Relaxed point defects in Sr2O3Ca (P-3m1)

Each is one defect in a periodic cell, named by the atoms that it adds and removes. Nearby atoms may have rearranged, and its site needn't be the most stable one. Unless it was free, the lattice is the bulk crystal's, which may come from another functional.

La in place of one Sr atom (Ca18LaO54Sr35, charge +1), relaxed in r2SCAN+rVV10:
108
Lattice="10.6439 0 0 5.3219 9.2179 0 0 0 17.4326" pbc="T T T"
Sr 5.32 3.072 -0.001
O 3.548 2.049 1.51
O 7.091 2.049 1.51
O 10.642 2.049 1.508
O 5.32 5.118 1.511
O 8.867 5.12 1.511
O 12.417 5.12 1.511
O 7.095 8.192 1.508
O 10.642 8.194 1.511
O 14.189 8.193 1.508
Ca 1.773 1.025 2.834
Ca 5.32 1.023 2.841
Ca 8.868 1.024 2.835
Ca 3.546 4.097 2.841
Ca 7.095 4.097 2.841
Ca 10.642 4.1 2.835
Ca 5.32 7.168 2.834
Ca 8.871 7.168 2.835
Ca 12.413 7.168 2.835
O 3.543 0.005 4.199
O 7.097 0.005 4.199
O 10.642 -0.001 4.196
O 1.775 3.067 4.199
O 5.32 3.072 4.214
O 8.866 3.067 4.199
O 3.552 6.145 4.199
O 7.088 6.146 4.199
O 10.642 6.145 4.188
Sr 3.55 2.05 5.688
Sr 7.092 2.051 5.688
Sr 10.643 2.063 5.664
Sr 5.321 5.117 5.687
Sr 8.871 5.122 5.685
Sr 12.414 5.122 5.685
Sr 7.107 8.186 5.664
Sr 10.642 8.191 5.685
Sr 14.178 8.186 5.664
O 5.32 1.026 7.206
O 3.548 4.097 7.206
O 7.093 4.096 7.207
O 10.642 4.091 7.208
O 8.863 7.172 7.209
O 12.421 7.172 7.208
O 1.713 0.989 7.261
O 8.928 0.987 7.26
O 5.319 7.238 7.261
Sr 3.575 -0.001 8.713
La 10.642 0 8.711
Sr 5.32 3.072 8.72
Sr 8.856 3.096 8.713
Sr 12.43 3.096 8.713
Sr 7.109 6.122 8.714
Sr 10.643 6.145 8.708
Sr 14.174 6.122 8.715
Sr 12.388 9.216 8.714
O 3.54 2.045 10.218
O 7.101 2.044 10.218
O 10.644 1.977 10.166
O 5.32 5.128 10.217
O 8.869 5.121 10.221
O 12.415 5.121 10.222
O 7.033 8.23 10.166
O 10.642 8.192 10.223
O 14.251 8.229 10.166
Sr 5.32 1.028 11.742
Sr 3.55 4.094 11.742
Sr 7.09 4.094 11.742
Sr 10.642 4.098 11.739
Sr 8.87 7.167 11.739
Sr 12.414 7.167 11.739
Sr 1.786 1.031 11.765
Sr 8.855 1.031 11.764
Sr 5.32 7.153 11.764
O 10.642 0 13.231
O 5.32 3.072 13.241
O 8.874 3.072 13.229
O 12.41 3.073 13.229
O 10.642 6.145 13.213
O 7.097 6.15 13.229
O 14.187 6.15 13.229
O 8.865 9.212 13.229
O 12.419 9.212 13.229
Ca 3.549 2.049 14.592
Ca 7.091 2.049 14.593
Ca 10.642 2.048 14.593
Ca 5.32 5.117 14.593
Ca 8.868 5.12 14.587
Ca 12.416 5.12 14.587
Ca 7.095 8.193 14.593
Ca 10.642 8.193 14.587
Ca 14.189 8.193 14.594
O 1.773 1.025 15.921
O 5.32 1.023 15.917
O 8.867 1.025 15.921
O 3.545 4.097 15.917
O 7.095 4.097 15.917
O 10.642 4.099 15.918
O 5.32 7.168 15.921
O 8.87 7.168 15.918
O 12.414 7.168 15.918
Sr 3.547 0 17.431
Sr 7.093 0 17.43
Sr 10.642 -0.001 17.431
Sr 8.868 3.073 17.431
Sr 12.417 3.073 17.43
Sr 7.095 6.144 17.431
Sr 10.642 6.144 17.428
Sr 14.19 6.144 17.431

La in place of one Sr atom (Ca18LaO54Sr35, charge -1), loosely relaxed in r2SCAN+rVV10:
108
Lattice="10.6439 0 0 5.3219 9.2179 0 0 0 17.4326" pbc="T T T"
Sr 3.545 0.001 -0.002
Sr 7.096 0 -0.001
Sr 8.871 3.073 -0.001
Sr 12.415 3.072 0
O 3.549 2.055 1.505
O 7.091 2.056 1.504
O 10.642 2.052 1.502
O 5.32 5.124 1.504
O 8.865 5.128 1.503
O 12.417 5.128 1.502
O 7.094 8.197 1.502
O 10.642 8.198 1.503
O 14.189 8.197 1.502
Ca 1.773 1.033 2.849
Ca 8.866 1.032 2.848
Ca 10.641 4.103 2.847
Ca 5.319 7.175 2.847
Ca 8.871 7.174 2.848
Ca 12.413 7.175 2.847
Ca 5.321 1.03 2.853
Ca 3.544 4.103 2.853
Ca 7.096 4.103 2.854
O 3.546 0.019 4.18
O 7.095 0.018 4.183
O 10.641 0.014 4.177
O 5.319 3.094 4.188
O 8.867 3.085 4.175
O 12.417 3.088 4.173
O 7.088 6.163 4.185
O 10.643 6.161 4.173
O 14.195 6.161 4.185
Sr 3.548 2.056 5.701
Sr 7.088 2.059 5.704
Sr 10.644 2.064 5.688
Sr 5.32 5.12 5.7
Sr 8.873 5.126 5.698
Sr 12.412 5.126 5.699
Sr 7.109 8.2 5.68
Sr 10.639 8.2 5.708
Sr 14.177 8.196 5.682
O 1.737 1.015 7.227
O 5.318 1.034 7.197
O 8.904 1.013 7.22
O 3.549 4.109 7.196
O 7.092 4.112 7.199
O 10.643 4.102 7.197
O 5.321 7.248 7.249
O 8.861 7.175 7.2
O 12.42 7.175 7.195
Sr 1.784 3.091 8.71
Sr 5.321 3.068 8.716
Sr 8.858 3.087 8.708
Sr 7.106 6.127 8.723
Sr 14.177 6.129 8.713
Sr 10.644 6.152 8.706
Sr 8.881 9.216 8.714
Sr 12.406 9.216 8.707
La 15.957 9.216 8.705
O 3.543 2.041 10.227
O 7.099 2.038 10.226
O 10.645 1.96 10.175
O 5.316 5.116 10.229
O 8.875 5.107 10.228
O 12.414 5.11 10.229
O 7.053 8.208 10.201
O 10.645 8.183 10.232
O 14.226 8.202 10.202
Sr 1.79 1.022 11.75
Sr 5.321 1.018 11.724
Sr 8.854 1.02 11.749
Sr 3.549 4.09 11.73
Sr 7.09 4.09 11.726
Sr 10.645 4.091 11.727
Sr 5.32 7.152 11.743
Sr 8.868 7.161 11.723
Sr 12.415 7.158 11.729
O 1.768 3.055 13.246
O 8.873 3.057 13.243
O 10.64 6.123 13.236
O 5.322 9.204 13.25
O 8.867 9.198 13.247
O 12.417 9.198 13.247
O 5.32 3.057 13.255
O 3.547 6.129 13.255
O 7.096 6.129 13.254
Ca 3.551 2.042 14.582
Ca 7.09 2.043 14.58
Ca 10.641 2.043 14.58
Ca 5.321 5.114 14.582
Ca 8.867 5.115 14.577
Ca 12.417 5.117 14.573
Ca 7.096 8.184 14.579
Ca 10.642 8.186 14.574
Ca 14.191 8.185 14.578
O 1.772 1.02 15.927
O 5.321 1.017 15.926
O 8.867 1.02 15.926
O 3.543 4.091 15.927
O 7.097 4.09 15.927
O 10.644 4.094 15.925
O 5.321 7.166 15.928
O 8.871 7.164 15.927
O 12.413 7.164 15.926
Sr 10.641 0 17.431
Sr 5.319 3.074 17.43
Sr 3.548 6.145 17.43
Sr 7.093 6.144 17.43
Sr 10.642 6.143 17.429

La in place of one Sr atom (Ca18LaO54Sr35, atomic moments summing to 0.4 μB), relaxed in r2SCAN+rVV10:
108
Lattice="10.6439 0 0 5.3219 9.2179 0 0 0 17.4326" pbc="T T T"
Sr 10.642 0 -0.002
Sr 1.773 3.072 -0.002
Sr 5.32 3.073 -0.002
Sr 8.867 3.073 -0.002
O 3.549 2.052 1.507
O 7.091 2.052 1.507
O 10.641 2.053 1.503
O 5.32 5.121 1.506
O 8.867 5.124 1.507
O 12.417 5.124 1.505
O 7.095 8.195 1.504
O 10.642 8.198 1.507
O 14.188 8.195 1.505
Ca 1.772 1.029 2.839
Ca 5.32 1.027 2.848
Ca 8.867 1.029 2.841
Ca 3.544 4.1 2.845
Ca 7.096 4.099 2.845
Ca 10.643 4.102 2.841
Ca 5.32 7.172 2.839
Ca 8.872 7.171 2.839
Ca 12.412 7.17 2.84
O 3.542 0.012 4.187
O 7.097 0.011 4.187
O 10.642 0.007 4.183
O 5.319 3.085 4.2
O 8.868 3.079 4.184
O 12.417 3.076 4.185
O 7.089 6.155 4.189
O 10.642 6.153 4.179
O 14.196 6.154 4.189
Sr 3.55 2.051 5.693
Sr 7.092 2.052 5.69
Sr 10.641 2.059 5.677
Sr 5.321 5.122 5.69
Sr 8.871 5.126 5.692
Sr 12.413 5.125 5.69
Sr 7.106 8.192 5.672
Sr 10.641 8.196 5.693
Sr 14.178 8.193 5.671
O 1.728 1.005 7.242
O 5.323 1.032 7.198
O 8.91 1.003 7.244
O 3.55 4.102 7.196
O 7.09 4.1 7.197
O 10.643 4.096 7.201
O 8.863 7.176 7.203
O 12.421 7.175 7.201
O 5.318 7.243 7.258
Sr 3.569 0.001 8.713
La 10.643 0.004 8.711
Sr 1.788 3.096 8.711
Sr 5.319 3.069 8.719
Sr 8.855 3.096 8.712
Sr 7.11 6.12 8.714
Sr 10.642 6.148 8.707
Sr 14.172 6.12 8.717
Sr 12.393 9.214 8.719
O 3.541 2.043 10.226
O 7.1 2.043 10.223
O 10.644 1.975 10.172
O 5.32 5.121 10.224
O 8.873 5.115 10.23
O 12.41 5.113 10.231
O 7.047 8.214 10.182
O 10.639 8.183 10.23
O 14.24 8.213 10.184
Sr 5.322 1.02 11.732
Sr 3.55 4.093 11.736
Sr 7.09 4.092 11.736
Sr 10.642 4.095 11.738
Sr 8.867 7.166 11.735
Sr 12.416 7.166 11.732
Sr 1.785 1.023 11.756
Sr 8.855 1.025 11.755
Sr 5.321 7.155 11.754
O 1.768 3.062 13.238
O 5.32 3.063 13.248
O 8.873 3.063 13.238
O 3.544 6.14 13.244
O 7.096 6.138 13.245
O 10.643 6.134 13.224
O 5.32 9.211 13.244
O 8.866 9.206 13.24
O 12.419 9.204 13.24
Ca 3.55 2.047 14.589
Ca 7.09 2.046 14.588
Ca 10.642 2.046 14.588
Ca 5.319 5.115 14.587
Ca 8.868 5.117 14.583
Ca 12.416 5.117 14.582
Ca 7.095 8.188 14.586
Ca 10.642 8.189 14.581
Ca 14.19 8.188 14.588
O 1.774 1.022 15.924
O 5.321 1.019 15.922
O 8.867 1.023 15.925
O 3.544 4.094 15.923
O 7.096 4.094 15.922
O 10.642 4.096 15.924
O 5.321 7.165 15.926
O 8.87 7.166 15.922
O 12.413 7.165 15.922
Sr 3.546 0 17.431
Sr 7.094 -0.001 17.431
Sr 7.095 6.144 17.431
Sr 10.642 6.145 17.429
Sr 14.19 6.145 17.431

La in place of one Sr atom (Ca18LaO54Sr35, charge +1), relaxed in HSE06:
108
Lattice="10.6439 0 0 5.3219 9.2179 0 0 0 17.4326" pbc="T T T"
Sr 5.32 3.072 0.001
O 3.548 2.049 1.511
O 7.092 2.049 1.511
O 10.642 2.049 1.508
O 5.32 5.118 1.511
O 8.867 5.12 1.51
O 12.416 5.12 1.51
O 7.095 8.192 1.508
O 10.642 8.194 1.51
O 14.189 8.192 1.508
Ca 1.773 1.025 2.841
Ca 5.32 1.023 2.848
Ca 8.867 1.024 2.841
Ca 3.545 4.097 2.848
Ca 7.095 4.097 2.848
Ca 10.642 4.1 2.841
Ca 5.32 7.168 2.842
Ca 8.872 7.167 2.841
Ca 12.413 7.167 2.841
O 3.542 0.005 4.212
O 7.098 0.005 4.212
O 10.642 0 4.21
O 1.775 3.066 4.212
O 5.32 3.072 4.226
O 8.866 3.066 4.212
O 3.552 6.146 4.212
O 7.089 6.146 4.212
O 10.642 6.145 4.2
Sr 3.551 2.051 5.696
Sr 7.091 2.051 5.695
Sr 10.643 2.064 5.673
Sr 5.321 5.116 5.695
Sr 8.872 5.123 5.692
Sr 12.413 5.122 5.692
Sr 7.108 8.186 5.673
Sr 10.642 8.189 5.692
Sr 14.177 8.186 5.673
O 5.321 1.025 7.21
O 3.548 4.097 7.211
O 7.094 4.096 7.212
O 10.642 4.092 7.214
O 8.864 7.171 7.214
O 12.42 7.171 7.213
O 1.706 0.985 7.273
O 8.935 0.984 7.273
O 5.319 7.246 7.273
Sr 3.576 -0.001 8.714
La 10.642 0 8.711
Sr 5.32 3.072 8.72
Sr 8.855 3.097 8.714
Sr 12.431 3.097 8.713
Sr 7.109 6.122 8.715
Sr 10.642 6.146 8.709
Sr 14.174 6.121 8.715
Sr 12.387 9.216 8.715
O 3.542 2.046 10.213
O 7.1 2.045 10.213
O 10.644 1.969 10.156
O 5.32 5.126 10.212
O 8.869 5.121 10.217
O 12.414 5.12 10.218
O 7.026 8.235 10.156
O 10.642 8.192 10.219
O 14.259 8.233 10.156
Sr 5.32 1.029 11.735
Sr 3.551 4.094 11.735
Sr 7.089 4.094 11.734
Sr 10.642 4.1 11.732
Sr 8.871 7.167 11.732
Sr 12.413 7.167 11.731
Sr 1.786 1.032 11.757
Sr 8.854 1.032 11.757
Sr 5.32 7.152 11.756
O 10.642 -0.001 13.217
O 5.32 3.072 13.228
O 8.874 3.072 13.215
O 12.411 3.072 13.215
O 10.642 6.145 13.201
O 7.096 6.15 13.215
O 14.187 6.15 13.215
O 8.865 9.212 13.215
O 12.419 9.212 13.215
Ca 3.549 2.05 14.586
Ca 7.09 2.049 14.586
Ca 10.642 2.049 14.585
Ca 5.32 5.117 14.586
Ca 8.867 5.12 14.58
Ca 12.416 5.12 14.58
Ca 7.095 8.192 14.586
Ca 10.642 8.194 14.58
Ca 14.189 8.192 14.586
O 1.773 1.025 15.919
O 5.32 1.023 15.917
O 8.867 1.025 15.919
O 3.546 4.097 15.917
O 7.095 4.097 15.917
O 10.642 4.098 15.916
O 5.32 7.168 15.919
O 8.87 7.168 15.916
O 12.414 7.168 15.917
Sr 3.547 0 17.43
Sr 7.093 0 17.43
Sr 10.642 0 17.43
Sr 8.868 3.073 17.43
Sr 12.416 3.073 17.43
Sr 7.094 6.144 17.43
Sr 10.642 6.145 17.426
Sr 14.19 6.144 17.43

La in place of one Sr atom (Ca18LaO54Sr35, atomic moments summing to 0.3 μB), relaxed in HSE06:
108
Lattice="10.6439 0 0 5.3219 9.2179 0 0 0 17.4326" pbc="T T T"
Sr 5.32 3.073 0.001
O 3.548 2.052 1.506
O 7.092 2.052 1.506
O 10.641 2.051 1.503
O 5.32 5.122 1.506
O 8.867 5.124 1.505
O 12.416 5.124 1.504
O 7.095 8.195 1.504
O 10.642 8.196 1.506
O 14.189 8.195 1.504
Ca 10.642 4.101 2.849
Ca 5.32 7.172 2.85
Ca 8.872 7.171 2.849
Ca 12.412 7.171 2.849
Ca 1.773 1.03 2.85
Ca 5.32 1.027 2.857
Ca 8.868 1.03 2.852
Ca 3.544 4.099 2.855
Ca 7.095 4.1 2.856
O 3.543 0.011 4.2
O 7.096 0.01 4.2
O 10.643 0.007 4.197
O 5.319 3.085 4.213
O 8.868 3.08 4.196
O 12.417 3.079 4.197
O 7.09 6.155 4.204
O 10.642 6.153 4.192
O 14.195 6.154 4.204
Sr 3.548 2.051 5.709
Sr 7.094 2.051 5.707
Sr 10.642 2.06 5.692
Sr 5.321 5.123 5.705
Sr 8.871 5.125 5.704
Sr 12.412 5.125 5.704
Sr 7.108 8.194 5.686
Sr 10.642 8.198 5.709
Sr 14.177 8.195 5.684
O 1.724 1.005 7.246
O 5.322 1.033 7.203
O 8.916 1.003 7.246
O 3.551 4.106 7.204
O 7.09 4.104 7.206
O 10.642 4.099 7.206
O 8.865 7.174 7.207
O 12.422 7.175 7.207
O 5.318 7.255 7.268
Sr 3.564 0 8.713
La 10.643 0 8.711
Sr 1.787 3.093 8.708
Sr 5.319 3.066 8.721
Sr 8.856 3.092 8.71
Sr 7.109 6.126 8.717
Sr 14.174 6.124 8.719
Sr 10.644 6.15 8.707
Sr 12.399 9.216 8.717
O 3.541 2.043 10.222
O 7.099 2.045 10.22
O 10.645 1.959 10.161
O 5.321 5.119 10.22
O 8.873 5.113 10.223
O 12.412 5.111 10.225
O 7.044 8.215 10.182
O 10.64 8.183 10.226
O 14.242 8.212 10.182
Sr 1.787 1.022 11.744
Sr 5.321 1.02 11.718
Sr 8.852 1.022 11.742
Sr 3.552 4.093 11.724
Sr 7.09 4.093 11.724
Sr 10.641 4.093 11.723
Sr 5.321 7.155 11.738
Sr 8.867 7.166 11.721
Sr 12.417 7.167 11.718
O 1.768 3.063 13.224
O 5.32 3.063 13.236
O 8.873 3.062 13.223
O 3.545 6.138 13.232
O 7.095 6.137 13.232
O 10.643 6.133 13.213
O 5.319 9.21 13.23
O 8.867 9.207 13.228
O 12.418 9.206 13.228
Ca 3.55 2.046 14.579
Ca 7.09 2.046 14.579
Ca 10.642 2.045 14.577
Ca 5.32 5.115 14.578
Ca 8.868 5.117 14.571
Ca 12.417 5.117 14.572
Ca 7.095 8.188 14.575
Ca 10.642 8.19 14.571
Ca 14.189 8.188 14.577
O 1.773 1.022 15.922
O 5.32 1.021 15.922
O 8.867 1.022 15.923
O 3.545 4.093 15.923
O 7.095 4.093 15.922
O 10.642 4.095 15.921
O 5.32 7.166 15.924
O 8.87 7.165 15.921
O 12.414 7.166 15.922
Sr 3.546 0 17.43
Sr 7.094 0 17.43
Sr 10.642 -0.001 17.43
Sr 8.867 3.073 17.43
Sr 12.416 3.072 17.43
Sr 7.094 6.144 17.43
Sr 10.642 6.144 17.426
Sr 14.19 6.144 17.43

La in place of one Sr atom (Ca18LaO54Sr35, charge -1), loosely relaxed in HSE06:
108
Lattice="10.6439 0 0 5.3219 9.2179 0 0 0 17.4326" pbc="T T T"
Sr 3.545 0.001 -0.001
Sr 7.097 0 -0.001
Sr 10.64 0 -0.001
Sr 5.32 3.074 -0.001
Sr 8.87 3.072 -0.001
Sr 12.414 3.072 0
O 3.549 2.055 1.493
O 7.091 2.055 1.494
O 10.642 2.052 1.492
O 5.32 5.126 1.494
O 8.865 5.128 1.492
O 12.418 5.128 1.492
O 7.094 8.198 1.493
O 10.642 8.198 1.493
O 14.189 8.197 1.494
Ca 1.773 1.034 2.849
Ca 8.868 1.033 2.849
Ca 10.642 4.102 2.846
Ca 5.32 7.177 2.847
Ca 8.872 7.176 2.846
Ca 12.412 7.175 2.847
Ca 5.319 1.031 2.852
Ca 3.544 4.103 2.851
Ca 7.095 4.103 2.852
O 3.546 0.018 4.179
O 7.094 0.019 4.179
O 10.643 0.014 4.176
O 5.319 3.096 4.184
O 8.866 3.09 4.169
O 12.418 3.09 4.169
O 7.09 6.164 4.185
O 10.641 6.161 4.173
O 14.196 6.161 4.185
Sr 3.548 2.057 5.705
Sr 7.091 2.059 5.706
Sr 10.641 2.064 5.694
Sr 5.322 5.123 5.701
Sr 8.872 5.126 5.704
Sr 12.411 5.128 5.702
Sr 7.111 8.202 5.688
Sr 10.641 8.202 5.714
Sr 14.174 8.201 5.684
O 1.743 1.023 7.218
O 5.32 1.039 7.193
O 8.897 1.017 7.212
O 3.552 4.114 7.195
O 7.088 4.113 7.201
O 10.645 4.105 7.197
O 8.865 7.175 7.202
O 12.421 7.175 7.198
O 5.315 7.259 7.253
Sr 3.554 0 8.71
Sr 1.788 3.088 8.705
Sr 5.317 3.065 8.718
Sr 8.858 3.083 8.7
Sr 7.105 6.133 8.719
Sr 14.176 6.13 8.72
Sr 10.646 6.153 8.705
Sr 12.409 9.216 8.709
La 15.962 9.214 8.712
O 3.542 2.039 10.228
O 7.098 2.04 10.222
O 10.647 1.955 10.17
O 5.32 5.113 10.227
O 8.875 5.104 10.224
O 12.41 5.104 10.228
O 7.066 8.198 10.212
O 10.642 8.178 10.233
O 14.216 8.194 10.21
Sr 1.787 1.017 11.744
Sr 5.323 1.016 11.716
Sr 8.853 1.016 11.742
Sr 3.551 4.091 11.724
Sr 7.09 4.089 11.723
Sr 10.642 4.092 11.726
Sr 5.319 7.154 11.733
Sr 8.871 7.158 11.724
Sr 12.414 7.157 11.725
O 1.769 3.055 13.244
O 8.872 3.055 13.242
O 10.642 6.121 13.243
O 8.868 9.2 13.248
O 12.417 9.198 13.249
O 5.319 3.057 13.255
O 3.546 6.128 13.259
O 7.095 6.127 13.257
O 5.32 9.203 13.252
Ca 3.551 2.042 14.584
Ca 7.09 2.042 14.582
Ca 10.642 2.041 14.581
Ca 5.32 5.115 14.583
Ca 8.866 5.115 14.578
Ca 12.418 5.115 14.576
Ca 7.096 8.184 14.58
Ca 10.642 8.187 14.576
Ca 14.19 8.184 14.58
O 1.772 1.02 15.938
O 5.321 1.018 15.938
O 8.867 1.02 15.936
O 3.543 4.09 15.939
O 7.096 4.089 15.939
O 10.642 4.092 15.936
O 5.321 7.166 15.939
O 8.871 7.163 15.938
O 12.413 7.163 15.937
Sr 3.548 6.146 17.43
Sr 7.093 6.145 17.43
Sr 10.641 6.142 17.43
